Relaxed structures from a DFT study of C on O's site next to interstitial H in SiO2 (P3221)

They can include metastable forms and reference structures, such as a clean host or a free molecule. Learned potentials proposed many of the starting structures, and made any amorphous part.

A periodic cell (CHO95Si48, charge -1), relaxed in HSE06:
145
Lattice="-12.2981 4.2602 0 -2.4596 -12.7805 0 7.3788 4.2602 10.8321" pbc="T T T"
Si -6.1 -10.523 0.011
Si -6.093 -1.993 0.002
Si -8.529 -6.297 0.055
H -11.731 -4.768 0.436
C -11.889 -5.835 0.534
O -7.008 -6.061 0.573
O -2.154 -6.038 0.57
O -4.666 -10.276 0.678
O -4.643 -1.759 0.658
O -9.536 -1.74 0.665
O -12.018 2.503 0.657
O -7.106 2.526 0.656
O -2.223 -11.14 1.102
O -12 -2.462 1.143
O -2.182 -2.49 1.149
O -9.556 1.748 1.141
O -4.581 -6.759 1.18
O -7.093 -2.513 1.155
O -4.661 1.756 1.153
O -9.359 -6.796 1.33
Si -3.616 -10.815 1.785
Si -10.932 -6.53 1.793
Si -6.058 -6.529 1.785
Si -1.171 -6.506 1.76
Si -8.542 -2.272 1.817
Si -3.631 -2.261 1.808
Si -10.997 2.01 1.803
Si -6.103 2.027 1.811
O -11.454 -7.962 2.414
O -1.69 -7.864 2.432
O -11.512 0.623 2.439
O -6.566 -7.899 2.46
O -9.071 -3.646 2.456
O -4.136 -3.645 2.455
O -6.624 0.647 2.456
O -1.725 0.615 2.465
O -3.507 -9.691 2.946
O -6.017 -5.394 2.935
O -1.128 -5.362 2.899
O -8.453 -1.153 2.975
O -3.569 -1.155 2.978
O 1.389 -1.147 2.97
O -5.999 3.139 2.974
O -10.771 -5.567 3.128
Si -7.514 -8.507 3.616
Si -2.59 -8.539 3.581
Si -9.947 -4.314 3.644
Si -5.075 -4.278 3.605
Si -0.165 -4.266 3.576
Si -7.531 -0.003 3.617
Si -2.639 -0.011 3.626
Si -9.945 4.263 3.572
O -10.949 -3.195 4.243
O -1.078 -3.124 4.243
O 1.414 1.136 4.234
O -8.42 -7.362 4.286
O -3.544 -7.425 4.253
O -6.003 -3.142 4.266
O -8.472 1.117 4.282
O -3.581 1.113 4.285
O -1.639 -9.14 4.737
O 0.752 -4.938 4.717
O -4.146 -4.926 4.753
O -8.949 -4.811 4.822
O -6.576 -0.63 4.753
O -1.707 -0.642 4.782
O -9.052 3.63 4.767
O -4.127 3.623 4.77
Si -3.612 -6.3 5.402
Si 1.285 -6.309 5.369
Si -8.495 -6.231 5.43
Si -6.076 -2.01 5.415
Si -1.176 -2.022 5.415
Si -3.637 2.242 5.434
Si -8.552 2.255 5.423
Si 1.325 2.256 5.384
O -2.155 -6.045 6.038
O -9.545 -1.806 5.971
O -7.038 -6.02 6.076
O -4.623 -1.774 6.053
O 0.268 -1.762 6.072
O -7.107 2.494 6.087
O -2.184 2.455 6.09
O 2.761 2.496 6.068
O 0.298 1.777 6.537
O -4.597 -6.799 6.576
O 0.304 -6.762 6.567
O -2.182 -2.559 6.553
O -7.095 -2.477 6.573
O 2.726 -2.5 6.569
O -4.652 1.763 6.589
O -7.062 6.058 6.578
Si -6.044 -6.534 7.232
Si -1.15 -6.515 7.209
Si -3.618 -2.255 7.224
Si -8.568 -2.241 7.177
Si 1.284 -2.239 7.229
Si -6.101 1.996 7.245
Si -1.137 1.999 7.23
Si 3.777 2.017 7.219
O -1.65 -7.888 7.88
O 3.227 -7.866 7.864
O -4.164 -3.601 7.904
O 0.763 -3.602 7.899
O -6.62 0.625 7.898
O -1.587 0.631 7.937
O 3.277 0.638 7.884
O -4.135 4.868 7.857
O 3.709 -5.316 8.261
O -3.49 -1.076 8.3
O -5.964 -5.431 8.39
O -1.089 -5.384 8.353
O 1.378 -1.096 8.358
O -6.013 3.127 8.394
O 3.832 3.142 8.373
O -1.069 3.153 8.358
Si 2.308 -8.502 9.024
Si -0.176 -4.25 9.04
Si -7.631 0.005 9.003
Si 2.313 0.027 9.025
Si -5.065 4.263 9.024
Si -0.145 4.284 9.028
Si -5.118 -4.223 9.054
Si -2.564 -0.013 9.06
O -6.162 -3.167 9.633
O 3.748 -3.069 9.606
O 1.362 -7.382 9.684
O -1.13 -3.145 9.703
O -3.489 1.16 9.672
O 1.376 1.176 9.651
O -5.996 5.403 9.675
O -1.074 5.433 9.662
O -4.173 -4.859 10.202
O 0.759 -4.891 10.186
O -6.836 -0.684 10.187
O -1.646 -0.651 10.219
O 3.213 -0.594 10.21
O 5.695 3.637 10.174
O -4.116 3.651 10.174
O 0.763 3.652 10.205
Si -6.088 -2.006 10.817
Si 3.744 -1.995 10.807
Si -3.598 2.276 10.826
Si 6.215 2.267 10.83
Si -1.177 6.549 10.828

A periodic cell (CHO95Si48, net moment 1 μB), relaxed in HSE06:
145
Lattice="-12.2981 4.2602 0 -2.4596 -12.7805 0 7.3788 4.2602 10.8321" pbc="T T T"
Si -6.1 -10.524 0.001
Si -8.499 -6.286 0.014
Si -8.55 2.272 0
H -11.663 -4.794 0.359
O -7.03 -6.034 0.62
O -2.16 -6.046 0.576
C -11.965 -5.798 0.636
O -12.018 2.511 0.65
O -4.655 -10.278 0.659
O -4.643 -1.766 0.653
O -9.545 -1.745 0.67
O -7.103 2.514 0.658
O -2.219 -11.098 1.127
O -12.009 -2.499 1.134
O -2.181 -2.49 1.149
O -9.561 1.755 1.145
O -9.433 -6.829 1.212
O -4.593 -6.751 1.18
O -7.096 -2.519 1.15
O -4.649 1.764 1.156
Si -3.645 -10.8 1.802
Si -6.055 -6.52 1.811
Si -1.176 -6.516 1.763
Si -8.538 -2.267 1.817
Si -3.632 -2.262 1.807
Si -11.009 2.003 1.799
Si -6.094 2.019 1.813
Si -10.893 -6.57 1.865
O -11.481 -7.962 2.433
O -1.682 -7.895 2.418
O 0.768 -3.64 2.435
O -6.573 -7.897 2.464
O -9.071 -3.646 2.456
O -4.136 -3.645 2.458
O -6.609 0.639 2.461
O -1.722 0.616 2.461
O -1.123 -5.383 2.907
O -3.526 -9.677 2.954
O -6.009 -5.394 2.965
O -8.447 -1.154 2.978
O -3.568 -1.153 2.976
O 1.371 -1.15 2.968
O -6.005 3.142 2.967
O -10.778 -5.541 3.11
Si -7.519 -8.51 3.618
Si -2.597 -8.529 3.585
Si -5.066 -4.266 3.62
Si -0.172 -4.271 3.581
Si -7.524 -0.003 3.62
Si -2.637 -0.014 3.625
Si -9.977 4.245 3.599
Si -9.939 -4.289 3.656
O -3.536 -7.397 4.24
O -10.961 -3.192 4.244
O 1.4 1.144 4.23
O -8.438 -7.357 4.264
O -5.992 -3.127 4.281
O -1.089 -3.135 4.254
O -8.468 1.124 4.273
O -3.572 1.118 4.283
O -1.647 -9.139 4.737
O 0.754 -4.935 4.719
O -4.135 -4.905 4.772
O -8.961 -4.822 4.824
O -6.577 -0.62 4.769
O -1.69 -0.638 4.771
O -9.062 3.629 4.775
O -4.141 3.625 4.779
Si -3.606 -6.286 5.406
Si 1.28 -6.304 5.374
Si -8.501 -6.243 5.431
Si -6.071 -1.997 5.429
Si -1.16 -2.015 5.412
Si -3.634 2.245 5.433
Si -8.54 2.254 5.421
Si 1.319 2.26 5.39
O -2.149 -6.042 6.043
O -9.541 -1.816 5.962
O -7.043 -6.037 6.071
O -4.62 -1.754 6.082
O 0.294 -1.767 6.055
O -7.087 2.507 6.063
O -2.179 2.474 6.079
O 2.764 2.495 6.055
O 0.299 1.776 6.543
O -4.595 -6.797 6.573
O 0.306 -6.766 6.573
O -7.087 -2.47 6.589
O -2.162 -2.515 6.573
O 2.755 -2.498 6.581
O -4.639 1.757 6.596
O -7.068 6.043 6.573
Si -6.044 -6.547 7.224
Si -1.149 -6.521 7.214
Si -3.607 -2.255 7.231
Si -8.57 -2.246 7.172
Si 1.301 -2.247 7.22
Si -6.095 2.007 7.232
Si -1.141 2.006 7.22
Si 3.772 2.01 7.215
O -1.66 -7.893 7.878
O 3.232 -7.869 7.867
O -4.132 -3.626 7.885
O 0.787 -3.626 7.867
O -6.635 0.637 7.879
O -1.614 0.623 7.897
O 3.26 0.633 7.873
O -4.127 4.861 7.864
O 3.698 -5.32 8.262
O -5.968 -5.433 8.382
O -1.085 -5.389 8.359
O -3.507 -1.125 8.379
O 1.373 -1.115 8.366
O -6.016 3.128 8.389
O -1.073 3.136 8.369
O 3.833 3.135 8.368
Si 2.303 -8.507 9.02
Si -5.078 -4.261 9.026
Si -0.15 -4.257 9.015
Si -7.656 0.027 8.972
Si -2.562 -0.002 9.038
Si 2.304 0.022 9.021
Si -5.07 4.262 9.025
Si -0.148 4.275 9.03
O -6.063 -3.143 9.63
O 3.737 -3.067 9.614
O 1.363 1.168 9.648
O 1.359 -7.384 9.677
O -1.083 -3.117 9.661
O -3.501 1.142 9.682
O -5.998 5.405 9.671
O -1.083 5.423 9.662
O -4.151 -4.861 10.203
O 0.77 -4.885 10.181
O -6.827 -0.672 10.15
O -1.673 -0.644 10.223
O 3.212 -0.589 10.207
O -4.129 3.643 10.18
O 0.762 3.649 10.206
O 5.697 3.643 10.173
Si -6.184 -2.011 10.781
Si 3.737 -1.986 10.81
Si -3.604 2.274 10.83
Si 1.286 2.262 10.831
Si 6.21 2.267 10.827

A periodic cell (CHO95Si48, charge +1), relaxed in HSE06:
145
Lattice="-12.2981 4.2602 0 -2.4596 -12.7805 0 7.3788 4.2602 10.8321" pbc="T T T"
Si -6.082 -10.54 0.004
Si -8.521 -6.261 0
Si -3.624 -6.242 0.003
Si -6.076 -2.017 -0.001
Si -8.518 2.196 0.03
Si -13.461 -6.101 0.13
O -4.61 -10.322 0.632
O -2.16 -6.022 0.633
O -9.535 -1.754 0.646
O -4.615 -1.793 0.635
O -11.997 2.538 0.609
O -11.973 -5.968 0.665
O -7.078 -6.011 0.659
O -7.076 2.451 0.673
O -9.537 -6.77 1.149
O -11.995 -2.501 1.147
O -2.158 -2.506 1.139
O -2.154 -10.939 1.246
O -4.62 -6.741 1.166
O -7.079 -2.498 1.166
O -9.564 1.736 1.16
O -4.605 1.747 1.179
Si -10.965 -6.516 1.827
Si -6.072 -6.507 1.818
Si -1.154 -6.531 1.786
Si -8.533 -2.254 1.808
Si -3.612 -2.268 1.802
Si -11.021 2.005 1.791
Si -6.057 1.977 1.833
Si -3.659 -10.758 1.853
O -11.539 -7.893 2.42
O -1.656 -7.948 2.382
O 0.713 -3.622 2.417
O -6.586 -7.891 2.457
O -9.053 -3.634 2.454
O -4.122 -3.633 2.486
O -6.566 0.601 2.487
O -1.658 0.629 2.49
O -3.538 -1.131 2.941
O 1.357 -1.131 2.941
O -3.597 -9.614 2.975
O -10.894 -5.414 2.993
O -6.001 -5.39 2.979
O -1.093 -5.438 2.969
O -8.47 -1.134 2.966
O -5.995 3.117 2.966
Si -7.525 -8.518 3.608
Si -2.595 -8.502 3.576
Si -9.967 -4.257 3.625
Si -0.176 -4.272 3.597
Si -5.075 -4.25 3.634
Si -7.54 0.001 3.623
Si -2.618 -0.008 3.627
Si -10.007 4.268 3.592
O -8.477 -7.383 4.238
O -3.476 -7.3 4.165
O -8.472 1.157 4.24
O 1.357 1.154 4.222
O -1.119 -3.153 4.266
O -10.917 -3.129 4.267
O -6.019 -3.112 4.278
O -3.553 1.135 4.263
O -1.685 -9.132 4.746
O 0.792 -4.878 4.735
O -9.028 -4.873 4.783
O -4.17 -4.868 4.822
O -1.703 -0.651 4.788
O -6.645 -0.623 4.812
O -4.138 3.642 4.773
O -9.08 3.65 4.753
Si -8.543 -6.275 5.407
Si -3.608 -6.266 5.387
Si 1.292 -6.251 5.402
Si -6.097 -1.996 5.434
Si -1.178 -2.032 5.423
Si -8.553 2.274 5.4
Si -3.631 2.258 5.42
Si 1.29 2.265 5.391
O -7.101 2.533 6.047
O 2.745 2.497 6.036
O -7.083 -6.068 6.059
O -2.189 -6.005 6.094
O 0.273 -1.793 6.069
O -9.551 -1.743 6.058
O -4.642 -1.739 6.074
O -2.181 2.493 6.072
O -4.621 -6.899 6.474
O 0.287 1.762 6.546
O 0.287 -6.734 6.566
O -7.08 -2.494 6.628
O -2.189 -2.527 6.587
O 2.748 -2.495 6.561
O -4.65 1.763 6.569
O -7.096 6.016 6.561
Si -6.06 -6.669 7.142
Si -1.162 -6.512 7.23
Si 1.297 -2.27 7.22
Si -8.564 -2.241 7.216
Si -3.627 -2.221 7.22
Si -6.106 2.011 7.2
Si -1.158 1.995 7.213
Si 3.743 1.992 7.196
O -6.651 0.621 7.814
O -4.158 4.762 7.801
O -1.665 -7.899 7.869
O 3.243 -7.882 7.887
O 0.802 -3.656 7.873
O -4.217 -3.579 7.896
O -1.665 0.611 7.86
O 3.223 0.621 7.851
O -5.89 -5.589 8.341
O -1.088 -5.398 8.395
O 3.83 -5.416 8.413
O 1.369 -1.151 8.379
O -3.549 -1.128 8.394
O -6.043 3.081 8.407
O -1.07 3.108 8.376
O 3.818 3.117 8.355
Si 2.278 -8.533 9.014
Si -5.001 -4.439 8.979
Si -0.136 -4.267 9.033
Si -7.563 0.039 8.997
Si -2.592 0.008 9.03
Si 2.298 -0.002 9.017
Si -5.08 4.218 9.012
Si -0.131 4.241 9.023
H -7.277 -3.395 9.377
O -5.977 5.4 9.64
O 1.354 -7.402 9.678
C -6.251 -3.242 9.719
O -1.066 -3.122 9.676
O 3.81 -3.113 9.679
O -3.53 1.144 9.669
O 1.357 1.129 9.667
O -1.076 5.376 9.674
O -6.563 -0.565 10.14
O 5.717 3.632 10.148
O -4.104 -4.919 10.206
O 0.79 -4.898 10.194
O -1.671 -0.626 10.188
O 3.243 -0.609 10.177
O -4.135 3.636 10.179
O 0.799 3.63 10.187
Si 6.22 2.243 10.808
Si -3.605 2.262 10.828

A periodic cell (CHO95Si48, charge +1), relaxed in HSE06:
145
Lattice="-12.2981 4.2602 0 -2.4596 -12.7805 0 7.3788 4.2602 10.8321" pbc="T T T"
Si -10.986 -1.991 0.002
Si -8.535 2.237 0.009
H -11.603 -4.792 0.325
O -4.627 -10.288 0.642
O -2.163 -6.059 0.586
O -4.636 -1.773 0.649
O -12.008 2.512 0.639
O -7.056 -6.024 0.675
C -11.977 -5.76 0.663
O -9.554 -1.741 0.678
O -7.087 2.482 0.659
O -9.505 -6.84 1.1
O -12.016 -2.547 1.124
O -7.096 -2.522 1.146
O -2.192 -11.036 1.173
O -4.602 -6.746 1.182
O -2.172 -2.484 1.159
O -9.556 1.75 1.157
O -4.621 1.771 1.167
Si -3.663 -10.78 1.83
Si -6.05 -6.516 1.842
Si -1.175 -6.529 1.768
Si -8.531 -2.256 1.815
Si -3.627 -2.259 1.809
Si -11.012 1.992 1.795
Si -6.073 2.002 1.817
Si -10.855 -6.613 1.91
O -11.501 -7.963 2.438
O -1.668 -7.928 2.411
O 0.757 -3.646 2.432
O -6.566 -7.899 2.479
O -9.074 -3.64 2.451
O -4.134 -3.639 2.462
O -6.577 0.625 2.474
O -1.702 0.62 2.466
O -1.108 -5.406 2.918
O -3.55 -9.655 2.97
O -10.841 -5.477 3.034
O -5.997 -5.393 2.995
O -8.434 -1.153 2.982
O 1.359 -1.153 2.962
O -3.563 -1.144 2.973
O -6.007 3.143 2.957
Si -7.521 -8.519 3.623
Si -2.601 -8.517 3.6
Si -9.954 -4.254 3.648
Si -5.056 -4.252 3.634
Si -0.175 -4.274 3.588
Si -7.51 -0.004 3.628
Si -2.628 -0.014 3.628
Si -10.002 4.228 3.618
O -8.458 -7.357 4.24
O -3.518 -7.366 4.239
O -10.98 -3.174 4.236
O 1.395 1.152 4.221
O -5.983 -3.115 4.296
O -1.098 -3.142 4.261
O -8.459 1.131 4.262
O -3.555 1.127 4.279
O -1.653 -9.14 4.743
O 0.758 -4.921 4.731
O -9.015 -4.857 4.801
O -4.118 -4.877 4.787
O -6.578 -0.613 4.793
O -1.672 -0.635 4.767
O -9.063 3.63 4.774
O -4.158 3.627 4.795
Si -8.517 -6.26 5.427
Si -3.599 -6.262 5.416
Si 1.276 -6.293 5.383
Si -6.063 -1.989 5.447
Si -1.143 -2.011 5.411
Si -3.628 2.248 5.436
Si -8.524 2.255 5.415
Si 1.316 2.26 5.397
O -9.535 -1.828 5.956
O 0.319 -1.774 6.042
O -7.064 2.519 6.038
O 2.768 2.491 6.046
O -7.063 -6.033 6.069
O -2.145 -6.031 6.061
O -4.615 -1.744 6.111
O -2.17 2.495 6.071
O 0.3 1.762 6.543
O -4.604 -6.772 6.572
O 0.309 -6.769 6.579
O -7.078 -2.469 6.609
O -2.139 -2.481 6.592
O 2.784 -2.493 6.588
O -4.623 1.747 6.604
O -7.075 6.019 6.57
Si -6.055 -6.529 7.222
Si -1.146 -6.526 7.224
Si -8.57 -2.251 7.172
Si -3.589 -2.256 7.24
Si 1.32 -2.257 7.214
Si -6.086 2.019 7.217
Si -1.142 2.007 7.209
Si 3.767 2 7.215
O 0.816 -3.65 7.843
O -1.666 -7.9 7.876
O 3.241 -7.872 7.873
O -4.092 -3.645 7.879
O -1.645 0.615 7.86
O 3.245 0.625 7.865
O -6.648 0.653 7.863
O -4.121 4.884 7.882
O 3.697 -5.325 8.268
O -5.981 -5.396 8.377
O -1.07 -5.398 8.374
O -3.51 -1.164 8.441
O 1.374 -1.136 8.376
O -6.012 3.136 8.375
O -1.068 3.112 8.379
O 3.839 3.127 8.365
Si -7.678 0.056 8.943
Si 2.304 -8.514 9.019
Si -5.022 -4.288 9.019
Si -0.116 -4.268 9.001
Si -2.555 0.001 9.025
Si 2.3 0.015 9.02
Si -5.074 4.267 9.026
Si -0.144 4.259 9.03
O -1.033 -3.1 9.63
O 3.725 -3.061 9.62
O 1.355 1.157 9.647
O 1.362 -7.387 9.675
O -5.923 -3.105 9.68
O -3.507 1.113 9.703
O -6.006 5.402 9.677
O -1.09 5.397 9.666
O -6.818 -0.645 10.126
O -4.119 -4.886 10.205
O 0.793 -4.881 10.181
O -1.657 -0.627 10.215
O 3.215 -0.582 10.21
O -4.144 3.629 10.182
O 0.773 3.645 10.205
O 5.707 3.647 10.174
Si 1.292 -6.266 10.829
Si -6.262 -1.99 10.762
Si -1.09 -2.012 10.805
Si 3.731 -1.977 10.818
Si 1.292 2.255 10.828
Si 6.211 2.266 10.83

A periodic cell (CHO95Si48, net moment 1 μB), relaxed in HSE06:
145
Lattice="-12.2981 4.2602 0 -2.4596 -12.7805 0 7.3788 4.2602 10.8321" pbc="T T T"
Si -6.094 -10.524 0.003
Si -8.493 -6.286 0.015
Si -10.977 -1.986 -0.001
Si -6.087 -1.997 0
Si -8.544 2.272 0.002
H -11.657 -4.794 0.361
O -7.024 -6.035 0.622
O -2.154 -6.045 0.577
C -11.959 -5.797 0.637
O -4.649 -10.278 0.661
O -4.636 -1.765 0.655
O -9.539 -1.745 0.672
O -12.012 2.512 0.652
O -7.097 2.514 0.659
O -2.213 -11.098 1.128
O -12.004 -2.499 1.135
O -9.555 1.755 1.146
O -9.427 -6.829 1.213
O -4.586 -6.751 1.182
O -7.09 -2.517 1.152
O -2.175 -2.489 1.151
O -4.643 1.764 1.158
Si -3.639 -10.8 1.804
Si -6.049 -6.52 1.813
Si -1.17 -6.515 1.764
Si -8.532 -2.266 1.819
Si -3.626 -2.262 1.809
Si -11.003 2.003 1.801
Si -6.088 2.019 1.814
Si -10.887 -6.57 1.866
O -11.475 -7.962 2.435
O -1.676 -7.894 2.419
O 0.775 -3.64 2.436
O -6.567 -7.896 2.466
O -9.064 -3.645 2.458
O -4.13 -3.644 2.46
O -6.603 0.64 2.463
O -1.716 0.617 2.463
O -1.117 -5.382 2.909
O -3.52 -9.677 2.955
O -6.003 -5.393 2.966
O -8.441 -1.153 2.98
O -3.563 -1.153 2.978
O 1.378 -1.15 2.97
O -6 3.142 2.968
O -10.772 -5.541 3.111
Si -7.514 -8.51 3.62
Si -2.591 -8.528 3.587
Si -5.06 -4.266 3.622
Si -0.166 -4.271 3.582
Si -7.518 -0.002 3.622
Si -2.631 -0.013 3.627
Si -9.97 4.245 3.601
Si -9.933 -4.289 3.658
O -3.53 -7.398 4.242
O -10.955 -3.192 4.245
O 1.406 1.144 4.231
O -8.433 -7.356 4.265
O -5.985 -3.127 4.282
O -1.083 -3.134 4.255
O -8.462 1.125 4.275
O -3.566 1.118 4.285
O -1.642 -9.139 4.738
O 0.759 -4.935 4.721
O -4.129 -4.905 4.773
O -8.956 -4.822 4.826
O -6.571 -0.62 4.771
O -1.684 -0.638 4.773
O -9.056 3.63 4.777
O -4.136 3.626 4.78
Si -3.6 -6.286 5.407
Si 1.286 -6.304 5.376
Si -8.495 -6.244 5.432
Si -6.065 -1.997 5.431
Si -1.154 -2.015 5.414
Si -3.629 2.246 5.435
Si -8.533 2.255 5.423
Si 1.325 2.261 5.392
O -2.143 -6.042 6.044
O -9.535 -1.816 5.963
O -7.037 -6.037 6.073
O -4.614 -1.754 6.083
O 0.3 -1.766 6.056
O -7.081 2.508 6.065
O -2.173 2.475 6.081
O 2.769 2.495 6.057
O 0.305 1.776 6.544
O -4.589 -6.797 6.575
O 0.312 -6.766 6.575
O -7.081 -2.47 6.591
O -2.156 -2.514 6.575
O 2.761 -2.497 6.583
O -4.633 1.757 6.599
O -7.062 6.042 6.575
Si -6.038 -6.547 7.226
Si -1.143 -6.521 7.215
Si -3.601 -2.255 7.232
Si -8.565 -2.245 7.174
Si 1.307 -2.247 7.222
Si -6.089 2.007 7.234
Si -1.135 2.006 7.221
Si 3.777 2.01 7.217
O -1.654 -7.893 7.879
O 3.238 -7.869 7.869
O -4.126 -3.626 7.886
O 0.793 -3.626 7.868
O -6.629 0.637 7.881
O -1.609 0.622 7.898
O 3.265 0.633 7.875
O -4.12 4.861 7.866
O 3.704 -5.32 8.263
O -5.963 -5.432 8.384
O -1.079 -5.389 8.36
O -3.501 -1.125 8.381
O 1.378 -1.115 8.368
O -6.009 3.128 8.391
O -1.067 3.135 8.371
O 3.839 3.135 8.369
Si 2.309 -8.507 9.021
Si -5.072 -4.261 9.028
Si -0.143 -4.257 9.017
Si -7.65 0.028 8.973
Si -2.556 -0.002 9.04
Si 2.31 0.023 9.023
Si -5.064 4.262 9.027
Si -0.142 4.275 9.031
O -6.057 -3.143 9.631
O 3.742 -3.067 9.616
O 1.369 1.168 9.65
O 1.365 -7.384 9.679
O -1.076 -3.117 9.662
O -3.494 1.142 9.683
O -5.992 5.406 9.673
O -1.077 5.423 9.663
O -4.145 -4.861 10.204
O 0.776 -4.885 10.182
O -6.822 -0.672 10.152
O -1.666 -0.644 10.225
O 3.218 -0.589 10.209
O -4.123 3.643 10.182
O 5.703 3.643 10.174
O 0.768 3.65 10.207
Si -6.178 -2.011 10.783
Si 3.743 -1.985 10.812
Si 6.217 2.267 10.829
